Relaxed structures: Fm-3m Ir(110) on P63mc AlN(11-20)

8 cells of Ir(110) on 3 of AlN(11-20), with [1-10] along [1-100]; the film is strained by −0.9% and −2.7% in the plane and +1.5% along its normal. The learned potential PET-MAD placed the film on the substrate, for up to three pairs of terminations. DFT then relaxed up to 6 Å on each side of the interface, with the rest of the substrate held and the rest of the film rigid, and the same atoms of each slab alone.

The strained slab of Fm-3m Ir(110) alone (Ir72), relaxed in r2SCAN+rVV10:
72
Lattice="0 5.3721 0 -14.9154 0 0 0 0 24" pbc="T T F"
Ir -13.194 1.336 6.62
Ir -9.465 1.336 6.62
Ir -5.736 1.336 6.62
Ir -2.007 1.336 6.62
Ir -13.194 4.022 6.62
Ir -9.465 4.022 6.62
Ir -5.736 4.022 6.62
Ir -2.007 4.022 6.62
Ir -11.33 2.679 7.855
Ir -7.601 2.679 7.855
Ir -3.872 2.679 7.855
Ir -0.143 2.679 7.855
Ir -11.33 5.365 7.855
Ir -7.601 5.365 7.855
Ir -3.872 5.365 7.856
Ir -0.143 5.365 7.855
Ir -13.195 1.336 9.267
Ir -9.466 1.336 9.267
Ir -5.737 1.336 9.267
Ir -2.008 1.336 9.267
Ir -13.195 4.022 9.267
Ir -9.466 4.022 9.267
Ir -5.737 4.022 9.267
Ir -2.008 4.022 9.267
Ir -11.331 2.679 10.646
Ir -7.602 2.679 10.646
Ir -3.873 2.679 10.646
Ir -0.144 2.679 10.646
Ir -11.331 5.365 10.646
Ir -7.602 5.365 10.646
Ir -3.873 5.365 10.646
Ir -0.144 5.365 10.646
Ir -13.196 1.337 12.01
Ir -9.467 1.337 12.01
Ir -5.738 1.337 12.01
Ir -2.009 1.337 12.01
Ir -13.196 4.023 12.01
Ir -9.467 4.023 12.01
Ir -5.738 4.023 12.01
Ir -2.009 4.023 12.01
Ir -11.331 2.68 13.339
Ir -7.602 2.68 13.339
Ir -3.873 2.68 13.339
Ir -0.145 2.68 13.339
Ir -11.331 5.366 13.339
Ir -7.602 5.366 13.339
Ir -3.873 5.366 13.339
Ir -0.145 5.366 13.339
Ir -13.194 1.336 14.734
Ir -9.466 1.336 14.734
Ir -5.737 1.336 14.734
Ir -2.008 1.336 14.734
Ir -13.194 4.022 14.734
Ir -9.466 4.022 14.734
Ir -5.737 4.022 14.734
Ir -2.008 4.022 14.734
Ir -11.328 2.679 16.141
Ir -7.599 2.679 16.141
Ir -3.87 2.679 16.141
Ir -0.141 2.679 16.141
Ir -11.328 5.365 16.141
Ir -7.599 5.365 16.141
Ir -3.87 5.365 16.141
Ir -0.141 5.365 16.141
Ir -13.191 1.336 17.378
Ir -9.463 1.336 17.378
Ir -5.734 1.336 17.378
Ir -2.005 1.336 17.378
Ir -13.191 4.022 17.378
Ir -9.463 4.022 17.378
Ir -5.734 4.022 17.378
Ir -2.005 4.022 17.378
